Relaxed structures: R-3m Sr3V2O8(01-12) on Fd-3m Si(110)

1 cell of Sr3V2O8(01-12) on 2 of Si(110), with [2-1-10] along [001]; the film is strained by +3.2% and −2.6% in the plane and −0.4% along its normal. The learned potential PET-MAD placed the film on the substrate, for up to three pairs of terminations. DFT then relaxed up to 6 Å on each side of the interface, with the rest of the substrate held and the rest of the film rigid, and the same atoms of each slab alone.

The interface (4 H, 40 O, 48 Si, 15 Sr and 10 V atoms), relaxed in r2SCAN+rVV10:
117
Lattice="0 5.431 0 -7.6806 0 0 0 0 60.48" pbc="T T F"
H -7.673 2.223 7.553
H -3.832 2.223 7.553
H -5.749 4.58 7.553
H -1.909 4.58 7.553
Si -5.753 0.02 8.769
Si -1.913 0.02 8.769
Si -7.672 1.355 8.77
Si -3.832 1.355 8.77
Si -7.675 2.723 10.669
Si -3.835 2.723 10.669
Si -5.754 4.077 10.668
Si -1.914 4.077 10.668
Si -5.758 0.004 12.583
Si -1.918 0.004 12.583
Si -7.677 1.359 12.582
Si -3.836 1.359 12.582
Si -3.84 2.716 14.496
Si 0 2.716 14.496
Si -5.76 4.073 14.496
Si -1.92 4.073 14.496
Si -5.76 0 16.417
Si -1.92 0 16.417
Si -3.84 1.358 16.417
Si 0 1.358 16.417
Si -3.84 2.716 18.337
Si 0 2.716 18.337
Si -5.76 4.073 18.337
Si -1.92 4.073 18.337
Si -5.76 0 20.257
Si -1.92 0 20.257
Si -3.84 1.358 20.257
Si 0 1.358 20.257
Si -3.84 2.716 22.177
Si 0 2.716 22.177
Si -5.76 4.073 22.177
Si -1.92 4.073 22.177
Si -5.76 0 24.097
Si -1.92 0 24.097
Si -3.84 1.358 24.097
Si 0 1.358 24.097
Si -7.664 2.704 26.037
Si -3.86 2.711 26.048
Si -5.761 4.082 26.015
Si -1.922 4.051 25.998
Si -1.945 0.04 27.854
Si -7.656 1.313 27.96
Si -3.866 1.336 27.982
Si -5.741 5.352 27.99
Si -0.06 2.875 29.72
Si -1.987 4.241 29.788
Si -3.761 2.731 29.884
Si -5.667 4.077 29.965
O -0.442 2.16 31.269
O -3.452 2.05 31.475
Sr -7.651 5.24 31.885
V -1.893 2.404 32.302
O -6.155 1.147 33.24
Sr -4.012 5.281 33.235
O -1.809 3.776 33.298
O -1.721 1.123 33.414
O -6.228 3.982 33.433
V -6.034 2.5 34.24
O -4.503 2.445 34.985
Sr -0.163 5.172 35.223
O -7.33 2.427 35.375
O -2.873 5.144 35.629
Sr -2.267 2.447 35.881
O -5.67 5.194 36.276
V -4.082 5.168 36.872
O -0.704 1.079 37.485
O -0.737 3.782 37.507
Sr -6.144 2.437 37.683
O -3.861 1.111 37.866
O -3.918 3.816 37.896
V -0.53 5.155 38.504
O -6.67 5.202 39.234
Sr -2.345 2.455 39.471
O -1.766 5.133 39.693
O -5.006 2.462 40.018
Sr -4.425 5.156 40.247
O -0.105 2.424 40.493
V -6.239 2.453 41.211
O -2.894 1.067 41.846
O -2.86 3.794 41.824
Sr -0.62 5.153 42.021
O -6.074 1.101 42.235
O -6.018 3.826 42.205
V -2.687 2.44 42.843
O -1.146 2.486 43.573
Sr -4.502 5.17 43.81
O -3.922 2.418 44.032
O -7.163 5.178 44.357
Sr -6.582 2.441 44.586
O -2.262 5.139 44.832
V -0.714 5.168 45.55
O -5.017 1.079 46.163
O -5.05 3.782 46.184
Sr -2.776 2.437 46.36
O -0.494 1.111 46.543
O -0.55 3.816 46.574
V -4.843 5.155 47.182
O -3.294 5.129 47.868
Sr -6.651 2.441 48.161
O -6.091 5.226 48.368
O -1.651 2.277 48.718
Sr -1.079 5.121 48.879
O -4.409 2.513 49.201
V -2.866 2.402 49.934
O -7.288 3.674 50.367
Sr -4.91 4.957 50.59
O -2.57 3.858 50.76
O -2.738 1.014 50.913
O -6.989 0.935 51.092
V -6.915 2.588 51.674
O -5.4 3.095 52.173
Sr -1.104 5.152 52.262
O -0.407 2.83 52.873

The strained slab of R-3m Sr3V2O8(01-12) alone (40 O, 15 Sr and 10 V atoms), relaxed in r2SCAN+rVV10:
65
Lattice="0 5.431 0 -7.6806 0 0 0 0 35.84" pbc="T T F"
O -0.825 2.015 7.077
Sr -0.102 5.151 7.672
O -3.51 1.802 7.797
V -1.984 2.284 8.285
O -1.89 3.942 8.854
O -6.16 3.86 9.032
O -6.323 1.009 9.19
Sr -3.985 5.335 9.372
O -1.616 1.204 9.595
V -6.035 2.47 10.014
O -4.493 2.368 10.757
Sr -0.129 5.179 11.066
O -7.25 2.592 11.228
O -2.802 5.061 11.583
Sr -2.244 2.428 11.789
O -5.596 5.188 12.082
V -4.048 5.146 12.77
O -0.67 1.056 13.383
O -0.704 3.76 13.404
Sr -6.11 2.415 13.58
O -3.828 1.088 13.763
O -3.884 3.794 13.793
V -0.497 5.133 14.402
O -6.636 5.179 15.132
Sr -2.312 2.432 15.368
O -1.732 5.111 15.591
O -4.973 2.439 15.915
Sr -4.392 5.134 16.144
O -0.072 2.401 16.391
V -6.205 2.43 17.109
O -2.86 1.044 17.743
O -2.827 3.771 17.721
Sr -0.586 5.13 17.919
O -6.041 1.078 18.132
O -5.984 3.804 18.102
V -2.653 2.417 18.741
O -1.112 2.464 19.47
Sr -4.468 5.148 19.707
O -3.888 2.395 19.929
O -7.129 5.155 20.254
Sr -6.548 2.418 20.483
O -2.228 5.117 20.73
V -0.681 5.146 21.448
O -4.983 1.056 22.06
O -5.017 3.76 22.082
Sr -2.743 2.415 22.258
O -0.46 1.088 22.441
O -0.517 3.794 22.471
V -4.81 5.133 23.079
O -3.26 5.106 23.765
Sr -6.617 2.418 24.058
O -6.058 5.204 24.265
O -1.618 2.254 24.615
Sr -1.046 5.099 24.777
O -4.376 2.491 25.099
V -2.832 2.379 25.832
O -7.254 3.652 26.265
Sr -4.877 4.935 26.487
O -2.537 3.836 26.658
O -2.705 0.992 26.811
O -6.955 0.912 26.99
V -6.882 2.565 27.572
O -5.367 3.072 28.071
Sr -1.071 5.13 28.16
O -0.374 2.807 28.771
